Relaxed structures from a DFT study of interstitial H in amorphous In-Ga oxide (In:Ga = 2:1)

They can include metastable forms and reference structures, such as a clean host or a free molecule. Learned potentials proposed many of the starting structures, and made any amorphous part.

A periodic cell (Ga24HIn48O108, charge +1), relaxed in r2SCAN:
181
Lattice="13.109 0 0 0 13.109 0 0 0 13.109" pbc="T T T"
O 8.387 8.352 0.043
In 10.441 1.139 0.085
In 7.754 6.36 0.055
O 5.708 6.768 0.09
O 6.311 0.92 0.159
O 1.581 9.77 0.238
In 3.694 10.21 0.234
In 0.274 11.377 0.424
O 1.044 4.955 0.51
O 8.905 12.675 0.494
In 4.279 0.88 0.606
O 8.763 2.175 0.807
O 4.225 3.036 0.766
O 7.107 4.269 0.83
Ga 10.461 9.145 0.862
O 1.035 2.081 1.022
O 11.395 7.521 0.96
O 3.451 12.14 0.95
O 10.852 4.636 1.064
In 7.081 9.713 1.193
In 0.572 7.335 1.351
In 12.761 3.774 1.456
O 11.876 10.26 1.6
In 2.726 4.615 1.659
O 4.872 9.445 1.75
In 9.038 3.966 1.809
O 9.153 10.121 1.834
In 7.479 0.479 1.882
Ga 5.693 3.7 1.897
O 2.637 6.852 1.933
In 4.794 7.299 1.92
O 6.456 11.678 2.024
In 10.362 11.902 1.978
O 11.249 0.689 2.167
O 8.889 6.065 2.16
O 0.889 12.283 2.223
O 4.591 5.082 2.449
O 12.724 5.862 2.521
Ga 10.827 6.441 2.482
O 6.778 7.864 2.487
Ga 2.684 12.433 2.611
In 0.191 1.124 2.657
O 3.632 0.926 2.806
O 6.288 2.242 2.961
O 0.787 8.619 2.977
O 1.592 3.745 3.204
O 12.1 2.931 3.314
O 10.311 8.202 3.319
O 8.847 0.103 3.447
Ga 7.635 6.603 3.474
In 5.454 10.784 3.633
O 9.228 3.255 3.68
In 12.522 9.946 3.668
O 6.644 5.014 3.783
Ga 9.37 9.783 3.771
O 3.345 11.188 3.787
In 10.391 1.603 3.95
In 2.244 7.489 3.909
O 10.759 11.065 3.983
O 4.293 7.138 4.236
O 7.646 10.426 4.218
In 12.798 4.743 4.309
O 10.887 5.744 4.292
O 1.092 1.016 4.495
In 4.888 1.24 4.464
Ga 4.839 5.331 4.458
Ga 2.152 2.681 4.679
In 7.474 3.265 4.657
O 3.787 3.888 4.924
O 0.577 11.333 4.893
O 5.826 12.541 4.98
O 1.207 6.244 5.245
O 7.831 7.154 5.213
Ga 2.293 10.754 5.245
In 7.991 12.385 5.237
In 10.414 7.461 5.342
O 2.401 8.91 5.506
O 11.576 1.058 5.616
O 12.148 8.802 5.563
O 5.27 9.701 5.553
O 9.462 9.326 5.691
Ga 0.076 12.972 5.748
O 0.866 3.581 5.804
O 8.787 1.531 5.898
O 3.321 1.646 5.877
O 6.046 2.367 5.87
In 7.388 9.244 6.021
O 5.261 5.791 6.288
O 7.92 4.475 6.352
In 4.424 7.917 6.376
O 11.511 4.244 6.462
O 9.618 12.024 6.539
In 0.744 8.04 6.605
In 11.047 10.466 6.564
Ga 7.037 6.121 6.725
O 2.987 11.594 6.73
H 12.016 5.012 6.839
Ga 1.353 5.076 6.81
Ga 10.119 0.605 6.98
In 4.291 3.366 6.982
O 7.191 11.191 7.02
In 5.128 11.487 6.993
In 12.582 2.491 7.094
O 9.707 6.84 7.182
O 12.277 12.021 7.161
O 0.83 0.858 7.251
In 9.697 4.72 7.345
O 6.508 7.929 7.407
In 7.446 2.261 7.5
O 0.021 6.246 7.477
In 2.888 0.475 7.662
O 2.935 4.901 7.662
O 0.696 9.696 7.799
O 3.002 7.705 7.924
O 4.98 0.287 8.038
O 11.169 1.426 8.299
O 8.539 0.579 8.383
O 5.826 3.24 8.448
O 10.722 9.394 8.367
O 0.421 3.828 8.496
O 4.546 10.174 8.585
O 3.151 2.304 8.746
O 8.795 3.384 8.72
O 7.163 5.838 8.727
In 2.51 10.191 8.693
Ga 10.284 7.614 8.767
In 7.994 11.706 8.887
Ga 3.084 6.197 8.985
In 12.97 12.952 8.952
O 10.622 5.442 9.122
Ga 7.017 7.78 9.23
O 2.09 12.297 9.322
In 12.709 5.602 9.44
Ga 1.586 2.821 9.512
In 12.535 9.571 9.472
O 7.446 9.714 9.519
Ga 6.029 4.595 9.743
In 9.568 1.803 9.882
O 11.866 7.603 9.916
In 5.385 1.091 9.973
O 8.828 7.558 9.967
O 0.464 1.473 10.095
O 4.482 5.626 10.085
O 1.6 6.079 10.106
O 12.132 11.479 10.148
O 6.316 12.24 10.198
In 8.899 5.233 10.259
O 1.337 9.513 10.346
In 5.5 10.194 10.483
O 5.764 8.001 10.579
O 9.116 11.462 10.799
O 7.664 1.323 10.903
O 5.532 3.001 10.989
O 10.694 0.688 11.149
Ga 2.676 12.499 11.114
O 1.778 3.453 11.291
O 7.13 4.964 11.291
In 8.624 9.379 11.309
Ga 10.831 11.953 11.323
O 9.531 3.402 11.392
O 3.768 11.026 11.408
O 3.763 0.905 11.517
O 12.345 5.207 11.511
Ga 4.641 6.867 11.687
In 3.794 3.566 11.825
Ga 1.769 8.662 11.844
Ga 1.405 5.459 11.881
In 11.434 7.227 11.953
In 7.464 12.54 12.006
O 9.708 5.947 12.138
O 3.539 8.316 12.142
O 10.69 9.314 12.08
In 0.55 1.655 12.157
O 1.191 12.736 12.177
In 7.399 2.88 12.257
Ga 10.897 4.274 12.297
O 6.816 10.484 12.311
O 3.307 5.504 12.442
O 0.613 7.313 12.366
O 11.883 2.663 12.808
O 11.506 12.228 13.036

A periodic cell (Ga24HIn48O108, charge +1), relaxed in HSE06:
181
Lattice="13.109 0 0 0 13.109 0 0 0 13.109" pbc="T T T"
In 7.704 6.339 0.012
In 10.446 1.127 0.086
O 5.658 6.706 0.089
O 6.329 0.896 0.178
O 1.59 9.823 0.228
In 3.699 10.211 0.233
In 0.295 11.424 0.43
O 1.052 4.934 0.509
O 8.917 12.674 0.516
In 4.304 0.876 0.59
O 4.224 3.025 0.749
O 8.771 2.184 0.769
O 7.11 4.265 0.826
Ga 10.557 9.18 0.888
O 3.496 12.141 0.949
O 0.998 2.105 1.017
O 10.826 4.587 1.003
O 11.392 7.517 0.982
In 7.078 9.693 1.187
In 12.721 3.769 1.412
In 0.562 7.27 1.365
O 11.917 10.303 1.619
In 2.71 4.592 1.683
O 4.876 9.425 1.728
In 9.037 3.962 1.796
O 9.184 10.082 1.82
In 7.487 0.462 1.889
Ga 5.688 3.688 1.887
O 2.624 6.825 1.949
In 4.785 7.285 1.914
In 10.356 11.902 1.992
O 6.491 11.644 2.052
O 11.26 0.676 2.168
O 8.92 6.043 2.219
O 0.932 12.333 2.205
O 4.575 5.049 2.457
O 12.68 5.808 2.49
Ga 10.814 6.467 2.534
O 6.767 7.83 2.47
Ga 2.723 12.439 2.601
In 0.202 1.146 2.658
O 3.674 0.92 2.804
O 6.295 2.247 2.958
O 0.747 8.573 2.973
O 1.602 3.735 3.23
O 12.095 2.936 3.284
O 8.85 0.106 3.45
O 10.342 8.206 3.356
Ga 7.63 6.6 3.484
O 9.209 3.225 3.654
In 12.541 9.949 3.687
In 5.472 10.786 3.651
O 6.629 5.022 3.799
Ga 9.384 9.777 3.777
O 3.369 11.191 3.78
In 10.399 1.605 3.937
In 2.24 7.502 3.906
O 10.767 11.055 3.966
O 4.276 7.138 4.217
O 7.667 10.422 4.234
In 12.812 4.723 4.287
O 10.948 5.775 4.342
O 1.075 1.04 4.5
In 4.909 1.236 4.466
Ga 4.828 5.338 4.468
Ga 2.149 2.685 4.709
In 7.475 3.286 4.656
O 0.6 11.351 4.871
O 3.768 3.918 4.975
O 5.849 12.545 4.984
O 1.203 6.257 5.231
O 7.823 7.178 5.213
Ga 2.313 10.771 5.241
In 7.998 12.384 5.236
In 10.461 7.486 5.376
O 2.394 8.924 5.49
O 11.567 1.067 5.609
O 12.17 8.833 5.584
O 5.284 9.702 5.562
O 9.477 9.331 5.702
Ga 0.071 12.983 5.739
O 0.847 3.594 5.814
O 8.77 1.532 5.905
O 3.333 1.639 5.864
O 6.05 2.379 5.857
In 7.404 9.252 6.032
O 7.927 4.505 6.339
O 5.265 5.854 6.276
In 4.437 7.921 6.365
O 11.49 4.219 6.491
O 9.626 12.039 6.518
In 0.763 8.055 6.61
In 11.04 10.478 6.582
Ga 7.04 6.144 6.72
O 3.015 11.612 6.717
H 12.007 4.982 6.835
Ga 1.36 5.102 6.781
Ga 10.104 0.62 6.967
In 4.267 3.349 6.997
O 7.194 11.194 7.037
In 5.137 11.486 7.018
In 12.574 2.489 7.115
O 12.296 12.014 7.145
O 0.827 0.859 7.246
O 9.731 6.845 7.185
In 9.689 4.734 7.348
O 6.531 7.949 7.418
In 7.437 2.268 7.489
O 0.048 6.263 7.483
In 2.889 0.471 7.659
O 2.918 4.897 7.662
O 0.726 9.686 7.824
O 3.018 7.696 7.901
O 4.97 0.282 8.071
O 11.156 1.411 8.291
O 8.514 0.575 8.383
O 5.821 3.266 8.422
O 10.756 9.381 8.36
O 0.383 3.821 8.521
O 4.536 10.196 8.608
O 3.115 2.307 8.707
O 8.793 3.376 8.689
O 7.163 5.849 8.73
In 2.514 10.194 8.729
Ga 10.285 7.616 8.779
In 7.974 11.713 8.91
In 12.98 12.939 8.937
Ga 3.071 6.197 8.975
O 10.611 5.457 9.126
Ga 7.011 7.794 9.239
O 2.093 12.291 9.322
In 12.702 5.612 9.436
Ga 1.568 2.816 9.505
In 12.546 9.56 9.475
O 7.44 9.724 9.543
Ga 6.016 4.605 9.728
In 9.546 1.801 9.862
O 11.855 7.607 9.943
In 5.405 1.07 10
O 8.821 7.574 9.96
O 0.465 1.451 10.089
O 4.481 5.65 10.07
O 1.589 6.069 10.104
O 12.124 11.475 10.126
In 8.887 5.249 10.248
O 6.326 12.236 10.216
O 1.332 9.497 10.358
In 5.506 10.201 10.498
O 5.755 8.014 10.586
O 9.119 11.445 10.806
O 7.64 1.32 10.906
O 5.516 3.001 10.973
Ga 2.688 12.496 11.112
O 10.629 0.683 11.151
O 1.794 3.429 11.284
O 9.516 3.409 11.342
O 7.126 4.949 11.276
In 8.605 9.377 11.329
Ga 10.832 11.964 11.304
O 3.768 11.015 11.408
O 3.796 0.876 11.51
O 12.329 5.213 11.507
Ga 4.617 6.878 11.68
In 3.798 3.583 11.826
Ga 1.405 5.466 11.882
Ga 1.752 8.673 11.875
In 11.4 7.205 11.971
In 7.483 12.539 12.018
In 0.565 1.667 12.146
O 9.677 5.942 12.128
O 10.657 9.273 12.115
In 7.413 2.886 12.24
O 3.52 8.318 12.155
O 1.218 12.765 12.184
Ga 10.884 4.248 12.256
O 6.813 10.516 12.326
O 3.289 5.504 12.412
O 0.609 7.312 12.393
O 11.879 2.636 12.757
O 11.517 12.22 13.013
O 8.254 8.321 13.101

A periodic cell (Ga24HIn48O108, charge +1), relaxed in r2SCAN:
181
Lattice="13.109 0 0 0 13.109 0 0 0 13.109" pbc="T T T"
In 10.452 1.149 0.105
O 5.697 6.751 0.095
O 8.353 8.287 0.066
O 6.317 0.876 0.172
O 1.576 9.787 0.226
In 3.671 10.201 0.265
In 0.299 11.396 0.428
O 0.977 5.015 0.517
In 4.29 0.858 0.633
O 8.92 12.684 0.572
O 4.237 3.015 0.732
O 8.759 2.197 0.755
O 7.101 4.27 0.787
Ga 10.507 9.114 0.884
O 0.997 2.098 1.016
O 10.824 4.622 0.997
O 11.381 7.467 0.958
O 3.428 12.132 0.981
In 7.088 9.674 1.251
In 0.527 7.213 1.363
In 12.731 3.796 1.49
In 2.73 4.599 1.614
O 11.908 10.238 1.593
In 9.019 3.985 1.785
O 4.853 9.431 1.769
O 9.179 10.094 1.82
In 7.479 0.509 1.92
Ga 5.691 3.693 1.864
O 2.619 6.821 1.931
In 4.786 7.278 1.932
In 10.424 11.871 1.945
O 8.883 6.09 2.134
O 6.474 11.669 2.071
O 11.217 0.689 2.195
O 0.868 12.302 2.235
O 4.604 5.075 2.428
Ga 10.789 6.454 2.525
O 12.649 5.79 2.608
O 6.744 7.894 2.575
Ga 2.659 12.453 2.645
In 0.185 1.149 2.676
O 3.662 0.915 2.814
O 6.287 2.263 2.945
O 0.747 8.546 2.968
O 1.671 3.679 3.15
O 12.107 2.924 3.325
O 10.388 8.226 3.347
Ga 7.668 6.615 3.48
O 8.738 0.263 3.591
O 9.203 3.25 3.639
In 5.395 10.739 3.615
In 12.502 9.884 3.67
O 6.67 5.043 3.771
Ga 9.39 9.754 3.764
O 3.309 11.169 3.786
In 2.193 7.412 3.915
In 10.41 1.647 3.991
O 10.752 11.06 3.959
O 4.25 7.112 4.232
O 7.642 10.347 4.175
O 10.725 5.753 4.309
Ga 4.879 5.335 4.441
O 1.169 0.98 4.474
In 4.926 1.24 4.457
In 12.611 4.715 4.468
Ga 2.21 2.677 4.641
In 7.493 3.321 4.691
O 3.918 3.835 4.902
O 0.567 11.288 4.925
O 5.789 12.482 4.996
O 1.087 6.243 5.241
O 7.946 7.176 5.226
In 7.931 12.246 5.166
Ga 2.298 10.734 5.268
In 10.34 7.424 5.424
O 2.397 8.882 5.506
O 11.653 0.989 5.557
O 12.089 8.835 5.597
O 5.269 9.672 5.555
O 9.459 9.347 5.728
Ga 0.113 12.955 5.732
O 6.18 2.236 5.843
O 1.01 3.572 5.801
O 3.379 1.638 5.889
In 7.375 9.212 6
O 9.104 1.981 6.158
O 11.574 4.006 6.226
O 8.01 4.594 6.297
O 5.328 5.84 6.255
In 4.429 7.878 6.369
O 9.617 12.141 6.35
In 11.021 10.553 6.502
In 0.7 8.103 6.569
O 3.03 11.596 6.731
Ga 1.301 5.097 6.832
Ga 7.102 6.12 6.767
Ga 10.23 0.622 6.947
In 12.688 2.493 7.043
In 4.233 3.404 6.989
O 7.229 11.149 7.028
In 5.163 11.486 6.997
In 9.765 3.91 7.063
O 0.878 0.819 7.243
O 12.222 12.079 7.183
O 9.947 6.916 7.393
O 6.559 7.925 7.427
In 7.287 2.02 7.598
O 2.957 5.015 7.604
O 0.216 6.404 7.6
In 2.949 0.478 7.674
O 0.712 9.763 7.789
O 3.128 7.813 8.026
O 5.112 0.355 8.061
H 10.444 5.911 8.123
O 11.199 1.472 8.298
O 8.558 0.469 8.375
O 5.797 3.336 8.355
O 0.463 3.873 8.464
O 10.639 9.764 8.467
O 4.594 10.255 8.629
O 3.132 2.333 8.722
O 8.626 3.275 8.74
In 2.562 10.125 8.694
O 10.643 5.104 8.814
O 7.159 5.851 8.751
Ga 10.148 8.049 8.794
In 8.003 11.64 8.935
Ga 3.065 6.241 8.996
In 13.014 12.952 8.956
Ga 6.987 7.775 9.261
O 2.139 12.291 9.321
In 12.677 5.633 9.372
Ga 1.577 2.846 9.508
In 12.572 9.614 9.462
O 7.449 9.693 9.572
Ga 6.01 4.595 9.722
O 11.73 7.645 9.829
In 9.564 1.75 9.861
O 8.808 7.573 9.981
In 5.424 1.008 10.084
O 0.471 1.487 10.086
In 8.914 5.182 10.073
O 4.458 5.613 10.114
O 1.593 6.092 10.124
O 12.226 11.5 10.228
O 1.358 9.457 10.329
O 6.34 12.184 10.262
In 5.495 10.176 10.54
O 5.74 7.994 10.607
O 7.649 1.277 10.907
O 5.549 2.994 10.945
O 9.125 11.439 10.867
Ga 2.682 12.487 11.119
O 10.673 0.667 11.166
O 7.173 4.954 11.246
O 9.543 3.392 11.299
O 1.776 3.455 11.297
Ga 10.852 11.942 11.334
O 12.322 5.209 11.417
In 8.591 9.374 11.393
O 3.769 11.017 11.444
O 3.78 0.889 11.531
Ga 4.607 6.849 11.711
In 3.806 3.554 11.797
Ga 1.375 5.44 11.865
In 11.416 7.225 11.918
Ga 1.745 8.644 11.866
O 9.717 5.92 11.992
O 10.679 9.29 12.101
In 7.49 12.512 12.073
In 0.543 1.665 12.153
In 7.44 2.896 12.206
Ga 10.886 4.262 12.242
O 3.514 8.293 12.173
O 1.206 12.755 12.18
O 0.554 7.322 12.361
O 6.825 10.459 12.373
O 3.278 5.463 12.478
O 11.877 2.67 12.779
In 7.739 6.303 13.035
O 11.519 12.23 13.054

A periodic cell (Ga24HIn48O108, charge +1), relaxed in HSE06:
181
Lattice="13.109 0 0 0 13.109 0 0 0 13.109" pbc="T T T"
O 8.238 8.252 0.02
In 10.449 1.151 0.107
O 5.649 6.703 0.092
O 6.334 0.84 0.197
O 1.581 9.826 0.215
In 3.673 10.193 0.26
In 0.322 11.435 0.429
O 0.979 4.994 0.524
In 4.316 0.845 0.624
O 8.932 12.69 0.593
O 8.764 2.214 0.725
O 4.242 2.997 0.719
O 7.107 4.277 0.777
O 10.806 4.577 0.938
Ga 10.581 9.132 0.907
O 0.953 2.116 1.006
O 11.379 7.458 0.982
O 3.463 12.126 0.971
In 7.085 9.651 1.242
In 0.515 7.161 1.382
In 12.692 3.789 1.456
In 2.72 4.583 1.635
O 11.944 10.267 1.604
O 4.853 9.409 1.748
In 9.021 3.996 1.771
O 9.201 10.06 1.8
In 7.481 0.483 1.934
Ga 5.69 3.686 1.85
O 2.603 6.795 1.949
In 4.779 7.262 1.932
In 10.441 11.866 1.927
O 6.5 11.628 2.094
O 11.226 0.682 2.19
O 8.925 6.075 2.209
O 0.907 12.349 2.212
O 4.597 5.053 2.431
O 12.611 5.745 2.597
Ga 10.787 6.489 2.588
O 6.732 7.873 2.571
Ga 2.693 12.444 2.63
In 0.201 1.171 2.678
O 3.708 0.888 2.812
O 6.289 2.27 2.936
O 0.706 8.502 2.977
O 1.702 3.642 3.16
O 12.104 2.928 3.306
O 10.43 8.258 3.378
Ga 7.666 6.616 3.493
O 8.71 0.288 3.617
O 9.198 3.239 3.617
In 5.405 10.729 3.623
In 12.499 9.876 3.687
O 6.661 5.054 3.79
Ga 9.398 9.769 3.761
O 3.322 11.153 3.774
In 2.18 7.41 3.92
O 10.752 11.072 3.929
In 10.412 1.645 3.969
O 4.226 7.107 4.221
O 7.657 10.347 4.192
O 10.775 5.803 4.373
O 1.154 0.995 4.48
In 4.945 1.229 4.461
In 12.603 4.698 4.47
Ga 4.874 5.342 4.455
Ga 2.212 2.674 4.665
In 7.496 3.333 4.673
O 0.582 11.296 4.897
O 3.921 3.856 4.952
O 5.796 12.471 4.999
O 1.071 6.245 5.239
O 7.962 7.197 5.23
In 7.929 12.243 5.174
Ga 2.305 10.737 5.259
O 11.642 0.985 5.54
In 10.349 7.463 5.457
O 2.38 8.883 5.499
O 12.093 8.87 5.622
O 5.282 9.664 5.558
O 9.466 9.373 5.735
Ga 0.11 12.958 5.718
O 6.223 2.209 5.816
O 1.004 3.578 5.81
O 3.393 1.63 5.877
In 7.386 9.223 6.013
O 9.117 2.008 6.166
O 11.576 3.98 6.224
O 5.34 5.905 6.246
O 8.011 4.606 6.288
In 4.433 7.887 6.361
O 9.609 12.157 6.363
In 11.009 10.569 6.533
In 0.695 8.114 6.569
O 3.043 11.603 6.712
Ga 1.299 5.109 6.825
Ga 7.11 6.139 6.767
Ga 10.231 0.646 6.92
In 4.195 3.389 7.013
In 9.769 3.933 7.043
O 7.221 11.157 7.04
In 5.16 11.485 7.008
In 12.688 2.491 7.057
O 0.873 0.821 7.235
O 12.249 12.068 7.164
O 9.967 6.942 7.408
O 6.596 7.941 7.438
In 7.307 2.066 7.575
O 2.947 5.02 7.608
O 0.243 6.421 7.616
In 2.941 0.468 7.669
O 0.735 9.742 7.815
O 3.154 7.816 8.023
O 5.07 0.333 8.093
H 10.45 5.924 8.129
O 11.195 1.451 8.292
O 5.793 3.351 8.326
O 8.511 0.487 8.377
O 0.444 3.876 8.472
O 10.669 9.754 8.475
O 4.583 10.273 8.643
O 3.096 2.333 8.686
O 8.644 3.288 8.718
In 2.566 10.111 8.721
O 10.644 5.122 8.807
O 7.158 5.857 8.756
Ga 10.158 8.053 8.821
In 7.976 11.661 8.95
In 13.025 12.943 8.94
Ga 3.055 6.248 8.992
Ga 6.988 7.79 9.269
O 2.136 12.281 9.32
In 12.681 5.646 9.375
Ga 1.561 2.844 9.503
In 12.583 9.612 9.471
O 7.447 9.711 9.59
Ga 5.994 4.602 9.706
In 9.544 1.745 9.841
O 11.733 7.652 9.86
O 8.801 7.59 9.982
In 5.437 0.998 10.092
O 0.469 1.475 10.078
In 8.909 5.182 10.05
O 4.458 5.636 10.106
O 1.59 6.083 10.131
O 12.216 11.506 10.207
O 1.352 9.445 10.344
O 6.347 12.188 10.28
In 5.504 10.187 10.543
O 5.737 8.009 10.614
O 7.628 1.281 10.915
O 5.531 2.998 10.924
O 9.128 11.431 10.871
Ga 2.695 12.48 11.114
O 10.612 0.667 11.172
O 7.172 4.936 11.226
O 1.79 3.433 11.29
O 9.533 3.392 11.255
Ga 10.851 11.958 11.317
O 12.311 5.212 11.411
In 8.577 9.379 11.411
O 3.774 11.003 11.443
O 3.809 0.863 11.526
Ga 4.584 6.858 11.703
In 3.81 3.554 11.804
Ga 1.38 5.438 11.874
In 11.389 7.2 11.939
Ga 1.723 8.645 11.89
O 9.695 5.908 11.968
In 0.549 1.671 12.141
O 10.647 9.246 12.133
In 7.506 12.514 12.083
In 7.459 2.904 12.19
Ga 10.877 4.237 12.201
O 3.489 8.287 12.178
O 1.228 12.777 12.178
O 0.546 7.315 12.391
O 6.835 10.485 12.383
O 3.264 5.447 12.465
O 11.871 2.643 12.729
In 7.681 6.287 12.96
O 11.529 12.223 13.036

A periodic cell (Ga24HIn48O108, charge +1), relaxed in r2SCAN:
181
Lattice="13.109 0 0 0 13.109 0 0 0 13.109" pbc="T T T"
O 8.379 8.345 0.046
In 10.454 1.137 0.084
O 5.708 6.771 0.08
O 6.323 0.909 0.156
In 3.693 10.226 0.198
O 1.598 9.794 0.265
In 0.278 11.379 0.414
O 8.915 12.68 0.481
O 0.985 5.021 0.579
In 4.308 0.863 0.664
O 8.766 2.169 0.786
O 4.229 3.014 0.775
O 7.097 4.252 0.802
Ga 10.412 9.12 0.901
O 3.414 12.141 0.945
O 1.004 2.069 1.031
O 11.387 7.505 0.992
O 10.852 4.649 1.094
In 7.055 9.713 1.178
In 0.529 7.223 1.402
In 12.77 3.776 1.558
In 2.747 4.596 1.635
O 11.849 10.256 1.599
O 4.86 9.451 1.706
In 9.022 3.954 1.793
O 9.116 10.166 1.822
In 7.494 0.479 1.88
Ga 5.693 3.696 1.877
O 2.635 6.832 1.938
In 4.784 7.309 1.905
O 6.429 11.696 1.999
In 10.359 11.909 1.974
O 8.828 6.058 2.079
O 11.252 0.681 2.169
O 0.87 12.235 2.253
O 4.615 5.094 2.427
Ga 10.761 6.41 2.466
O 6.744 7.915 2.514
Ga 2.673 12.392 2.633
In 0.199 1.099 2.676
O 12.647 5.807 2.657
O 3.646 0.874 2.822
O 6.283 2.249 2.955
O 0.758 8.553 3.007
O 1.641 3.658 3.135
O 10.126 8.192 3.264
O 12.095 2.885 3.366
Ga 7.644 6.638 3.434
O 8.845 0.078 3.451
O 9.213 3.197 3.639
In 12.556 9.998 3.608
In 5.456 10.821 3.629
O 6.676 5.035 3.766
Ga 9.322 9.825 3.753
O 3.344 11.143 3.805
In 2.222 7.399 3.916
In 10.403 1.579 3.991
O 10.752 11.064 3.999
O 4.287 7.114 4.229
O 7.611 10.483 4.229
O 10.654 5.755 4.28
Ga 4.88 5.32 4.432
O 1.098 0.975 4.516
In 4.886 1.285 4.469
In 12.51 4.695 4.487
In 7.485 3.295 4.643
Ga 2.139 2.696 4.661
O 3.838 3.878 4.888
O 0.625 11.256 4.904
O 5.798 12.571 4.992
O 1.082 6.228 5.231
O 7.822 7.176 5.188
In 10.223 7.485 5.303
Ga 2.338 10.678 5.291
In 7.972 12.431 5.27
O 12.024 8.832 5.447
O 11.558 0.865 5.617
O 2.433 8.813 5.553
O 5.241 9.726 5.557
O 9.398 9.379 5.689
O 0.885 3.58 5.79
Ga 0.105 12.903 5.767
O 8.787 1.483 5.872
O 3.315 1.682 5.882
O 6.071 2.392 5.874
In 7.348 9.295 6.034
O 11.374 3.893 6.173
O 5.315 5.793 6.272
In 4.491 7.885 6.302
O 7.975 4.458 6.368
In 0.545 8.041 6.397
In 11.014 10.497 6.504
Ga 7.108 6.117 6.738
O 9.575 12.002 6.691
Ga 1.26 5.071 6.835
O 2.943 11.617 6.768
Ga 10.091 0.614 6.993
In 12.561 2.484 7.042
In 4.306 3.398 6.963
O 7.146 11.237 7.022
In 5.094 11.54 7.004
In 9.88 4.712 7.226
O 9.615 6.829 7.168
O 12.443 11.839 7.199
O 0.791 0.858 7.264
O 6.516 7.934 7.399
In 7.508 2.382 7.486
O 2.926 4.934 7.589
O 0.172 6.384 7.588
In 2.856 0.561 7.669
O 1.012 9.349 7.909
O 4.92 0.312 8.071
O 3.293 7.616 8.1
H 2.447 8.116 8.094
O 10.861 9.293 8.242
O 11.193 1.351 8.309
O 8.513 0.652 8.383
O 5.838 3.252 8.455
O 0.396 3.869 8.461
O 4.531 10.219 8.6
O 8.917 3.434 8.695
O 7.155 5.843 8.736
Ga 10.315 7.574 8.745
O 3.113 2.386 8.761
In 2.524 10.462 8.844
In 8.027 11.736 8.858
In 12.872 13.005 8.964
O 10.665 5.519 9.058
Ga 3.088 6.011 9.06
Ga 7.032 7.783 9.227
In 12.724 5.645 9.444
In 12.61 9.552 9.397
O 2.078 12.454 9.381
Ga 1.524 2.846 9.516
O 7.464 9.725 9.497
Ga 6.059 4.59 9.77
In 9.591 1.815 9.886
O 8.849 7.572 9.948
In 5.442 1.111 9.969
O 11.886 7.637 9.959
O 0.391 1.523 10.105
O 4.502 5.578 10.146
O 12.099 11.448 10.098
In 8.946 5.215 10.199
O 1.62 6.077 10.153
O 6.344 12.256 10.181
O 1.318 9.684 10.452
In 5.528 10.207 10.468
O 5.776 8.003 10.579
O 9.123 11.463 10.78
O 7.68 1.333 10.897
O 5.559 3.017 10.997
O 10.712 0.674 11.145
Ga 2.692 12.589 11.179
O 1.745 3.46 11.311
O 7.191 4.973 11.284
In 8.632 9.377 11.303
Ga 10.842 11.928 11.32
O 9.566 3.41 11.381
O 3.776 11.083 11.377
O 12.375 5.205 11.51
O 3.786 0.979 11.556
Ga 4.632 6.874 11.693
In 3.779 3.494 11.825
Ga 1.372 5.434 11.922
Ga 1.733 8.68 11.873
In 11.443 7.258 11.969
In 7.481 12.542 11.998
O 9.744 5.948 12.102
O 3.516 8.318 12.105
O 10.667 9.325 12.124
In 0.507 1.681 12.169
O 1.18 12.776 12.195
In 7.42 2.881 12.253
Ga 10.917 4.293 12.318
O 6.819 10.486 12.293
O 0.597 7.327 12.397
O 3.284 5.444 12.481
O 11.867 2.686 12.85
O 11.519 12.222 13.028
In 7.759 6.342 13.106
